Relaxed surfaces of GeTeS (P21/c)

Miller indices refer to the conventional cell with roughly a = 7.5 Å, b = 7.8 Å, c = 6.8 Å, beta = 113.5°. A slab's termination, or an adsorbate's site, needn't be the most stable one. Unless it was free, the lattice is the bulk crystal's, which may come from another functional.

A (100) slab (8 Ge, 8 S and 8 Te atoms), relaxed in r2SCAN+rVV10:
24
Lattice="6.8204 0 0 0 7.7541 0 0 0 24.9369" pbc="T T F"
Te 0.981 0.761 7.124
Te 4.391 3.117 7.124
S 0.98 4.783 7.762
S 4.39 6.848 7.762
Ge 3.322 1.028 8.16
Ge 6.732 2.85 8.16
Ge 1.104 4.877 10.006
Ge 4.515 6.754 10.006
S 3.461 0.941 10.403
S 0.051 2.936 10.403
Te 3.461 4.651 11.049
Te 0.051 6.98 11.049
Te 4.826 0.774 13.888
Te 1.416 3.103 13.888
S 4.827 4.818 14.534
S 1.416 6.813 14.534
Ge 0.363 1 14.931
Ge 3.773 2.877 14.931
Ge 4.965 4.905 16.777
Ge 1.555 6.727 16.777
S 0.487 0.906 17.175
S 3.898 2.971 17.175
Te 0.486 4.638 17.813
Te 3.896 6.994 17.813
